Relaxed point defects in Mg2GeO4 (Fd-3m)

Each is one defect in a periodic cell, named by the atoms that it adds and removes. Nearby atoms may have rearranged, and its site needn't be the most stable one. Unless it was free, the lattice is the bulk crystal's, which may come from another functional.

One interstitial Ca atom (CaGe12Mg24O48, charge +2), loosely relaxed in r2SCAN:
85
Lattice="8.2476 -4.1238 4.1238 8.2476 4.1238 -4.1238 4.1238 8.2476 4.1238" pbc="T T T"
O 10.304 2.073 -2.062
O 8.26 4.11 -2.086
O 10.269 6.164 -2.051
Mg 12.422 2.034 -1.967
Mg 10.265 4.166 -1.964
Mg 8.236 6.179 -2.046
Ge 7.228 3.029 -1.095
Ge 11.317 7.177 -1.032
O 6.124 3.99 -0.121
O 10.308 0.011 -0.005
Mg 16.444 0.033 0.023
O 8.223 2.008 0.004
Mg 10.293 2.065 0.011
O 12.347 2.079 0.019
O 14.411 4.159 -0.009
O 8.225 6.187 -0.009
O 12.39 6.185 0.018
Mg 8.224 8.226 0
O 10.31 8.245 -0.024
O 12.404 10.263 0.048
O 6.01 0.034 0.074
Mg 8.276 -0.048 0.068
O 2.235 0.155 0.11
O 4.185 1.832 0.051
O 10.286 4.131 0.052
Mg 12.349 4.126 0.07
Mg 14.46 6.227 0.104
Ge 13.393 1.023 1.015
Ge 9.237 5.193 1.069
Ge 13.314 9.183 1.209
Ge 5.295 1.139 1.347
O 5.866 5.888 1.643
Mg 6.161 4.058 1.881
O 12.347 -0.019 2.036
O 10.273 2.057 2.02
O 14.443 2.071 2.001
O 4.087 3.977 1.97
Mg 10.354 8.222 1.954
O 8.347 8.347 2.042
O 10.335 10.243 1.989
O 6.209 -2.079 2.1
O 10.35 -2.063 2.097
O 4.138 0.023 2.114
O 8.215 0.024 2.068
Mg 10.297 0.001 2.052
Mg 8.313 2.097 2.101
O 12.373 4.142 2.062
Mg 14.432 4.131 2.064
O 16.477 4.103 2.061
O 8.207 4.171 2.13
Mg 12.364 6.131 2.116
O 10.307 6.204 2.112
O 14.412 6.195 2.082
O 16.511 8.266 2.063
O 6.329 2.159 2.232
O 12.307 8.152 2.191
Ge 11.296 3.107 3.039
Ge 7.22 -1.029 3.133
Ge 15.472 7.22 3.093
Ca 6.336 6.351 3.504
Ge 8.137 8.158 3.77
O 12.296 2.03 3.992
Mg 14.38 2.029 3.978
O 8.248 -2.071 4.149
O 10.306 -0.001 4.101
Mg 12.354 0.032 4.057
O 8.255 2.074 4.147
O 10.306 4.121 4.142
O 14.442 4.112 4.107
O 16.513 6.165 4.077
Mg 18.564 6.161 4.08
O 18.549 8.219 4.119
Mg 10.243 -1.982 4.159
Mg 8.293 4.091 4.165
O 6.177 4.17 4.202
Mg 10.399 6.115 4.179
O 12.393 6.166 4.185
O 8.403 6.379 4.242
Ge 9.266 1.011 5.163
Ge 13.446 5.103 5.201
Mg 12.247 1.985 5.994
Mg 16.527 6.26 6.048
O 10.299 2.054 6.184
Mg 10.33 4.109 6.202
O 12.412 4.059 6.248

One interstitial Ca atom (CaGe12Mg24O48), loosely relaxed in r2SCAN:
85
Lattice="8.2476 -4.1238 4.1238 8.2476 4.1238 -4.1238 4.1238 8.2476 4.1238" pbc="T T T"
O 8.292 4.149 -2.095
Mg 8.266 6.202 -2.054
O 10.287 6.213 -2.104
Mg 10.357 4.182 -1.99
O 10.551 2.247 -1.797
Ge 7.249 3.111 -1.066
Ge 11.315 7.264 -1.073
O 12.054 10.625 -0.294
O 14.401 3.978 -0.059
O 12.288 6.16 -0.087
Mg 8.272 0.019 0.001
O 14.369 0.111 0.001
Mg 2.074 2.048 -0.013
O 4.112 2.082 -0.041
O 8.254 2.071 -0.014
Mg 4.146 4.125 0.023
O 6.211 4.143 -0.007
Mg 12.348 4.1 -0.014
Mg 6.194 6.208 0.036
O 8.215 6.243 0.003
O 10.279 8.303 -0.045
O 12.384 2.08 0.07
Mg 10.314 2.166 0.087
O 10.297 4.2 0.059
O 10.339 0.172 0.249
Ca 13.804 9.997 0.492
Ge 5.172 1.038 0.942
Ge 9.209 5.188 1.039
Ge 13.417 1.095 1.115
O 14.046 5.843 1.667
Ge 14.099 7.592 1.738
O 6.22 2.061 1.947
O 8.263 0.019 2.044
O 4.179 0.066 2.042
Mg 8.248 2.071 2.022
O 12.322 4.003 2.037
Mg 14.392 4.033 2.023
Mg 6.198 4.082 2.035
O 16.446 4.127 2.049
Mg 12.12 5.955 2.004
O 8.301 8.344 1.98
Mg 10.389 8.295 1.984
O 16.737 8.439 2.035
O 10.326 10.328 2.036
Mg 4.216 -1.952 2.099
O 10.343 -2.028 2.061
Mg 12.402 -1.993 2.056
O 12.382 0.033 2.124
O 10.25 2.068 2.129
O 14.49 2.066 2.139
O 8.22 4.121 2.078
O 4.164 4.164 2.061
O 6.19 6.179 2.132
O 10.204 6.238 2.082
O 12.411 8.065 2.068
Mg 10.301 0.043 2.169
Ge 7.261 -1.063 3.042
Ge 7.306 7.313 3.002
Ge 11.314 3.058 3.131
Ge 15.718 7.682 3.318
Mg 6.15 1.796 3.867
O 12.395 6.223 4.042
O 10.326 8.251 4.042
Mg 8.167 -4.018 4.07
O 8.287 -2.044 4.123
O 8.199 2.01 4.071
O 12.395 2.048 4.133
O 6.297 3.823 4.122
Mg 8.329 4.066 4.118
O 14.461 4.147 4.09
O 10.329 4.173 4.108
Mg 16.485 4.198 4.062
O 8.195 6.2 4.102
Mg 10.298 6.223 4.105
O 16.496 6.303 4.131
Mg 18.497 6.27 4.061
O 6.202 8.213 4.115
O 10.329 -0.022 4.155
Ge 9.234 1.018 5.126
Ge 13.445 5.228 5.092
O 10.227 2.111 6.09
Mg 12.279 2.124 6.109
O 12.406 4.214 6.105
O 10.365 6.214 6.098
Mg 10.414 4.184 6.156

One interstitial Ca atom (CaGe12Mg24O48, charge +1, atomic moments summing to 0.9 μB), loosely relaxed in r2SCAN:
85
Lattice="8.2476 -4.1238 4.1238 8.2476 4.1238 -4.1238 4.1238 8.2476 4.1238" pbc="T T T"
O 8.271 4.116 -2.086
Mg 12.425 2.053 -1.976
Mg 10.284 4.168 -1.967
Mg 8.245 6.181 -2.048
O 10.274 6.172 -2.042
Ge 7.243 3.039 -1.09
Ge 11.318 7.182 -1.012
O 6.155 4.027 -0.129
O 10.314 0.012 -0.002
Mg 16.469 0.041 0.02
O 8.257 2.028 -0.005
O 4.156 2.078 0.005
Mg 10.301 2.068 0.011
O 12.351 2.077 0.021
O 14.427 4.15 0.022
O 8.229 6.188 -0.009
O 12.379 6.194 0.049
Mg 8.235 8.23 0.007
O 10.309 8.245 0.006
Mg 10.314 10.285 -0.029
O 6.249 0.014 0.051
Mg 8.285 -0.047 0.079
O 2.135 0.148 0.091
O 10.285 4.13 0.057
Mg 12.356 4.132 0.076
Mg 14.438 6.204 0.054
O 12.396 10.256 0.053
Ge 13.404 1.028 1.015
Ge 9.229 5.181 1.073
Ge 5.22 1.065 1.173
Ge 13.309 9.166 1.207
O 5.861 5.867 1.648
Mg 6.131 4.014 1.879
O 12.351 -0.001 2.03
O 10.257 2.066 2.023
O 14.452 2.075 2.005
O 4.064 4.025 2.011
Mg 10.352 8.223 2.01
O 8.331 8.339 2.022
O 10.344 10.251 1.998
O 6.216 -2.074 2.108
O 10.345 -2.061 2.092
O 8.253 0.02 2.09
Mg 10.307 0.009 2.06
Mg 8.268 2.08 2.082
O 8.186 4.15 2.118
O 12.377 4.136 2.067
Mg 14.44 4.133 2.071
O 16.485 4.112 2.073
Mg 12.364 6.128 2.12
O 10.302 6.187 2.11
O 14.422 6.195 2.071
O 16.511 8.267 2.07
O 14.426 10.307 2.053
O 4.13 0.022 2.201
O 6.248 2.081 2.15
O 12.319 8.14 2.191
Ge 11.291 3.105 3.041
Ge 7.226 -1.015 3.134
Ge 15.474 7.217 3.095
Ca 6.319 6.317 3.51
Ge 8.066 8.108 3.749
O 12.296 2.032 3.994
Mg 14.389 2.021 3.985
O 10.299 0.024 4.108
Mg 12.362 0.023 4.07
O 8.236 2.083 4.136
O 10.311 4.124 4.144
O 14.449 4.103 4.11
O 16.511 6.173 4.099
O 18.563 8.222 4.122
O 8.256 -2.058 4.151
Mg 10.27 -1.969 4.163
O 6.163 4.147 4.189
Mg 8.291 4.107 4.158
Mg 10.401 6.144 4.183
O 12.409 6.151 4.18
O 8.395 6.273 4.23
Ge 9.253 1.027 5.158
Ge 13.452 5.099 5.203
Mg 12.239 1.983 5.997
Mg 16.533 6.265 6.096
O 10.284 2.066 6.19
Mg 10.329 4.118 6.204
O 12.406 4.054 6.239
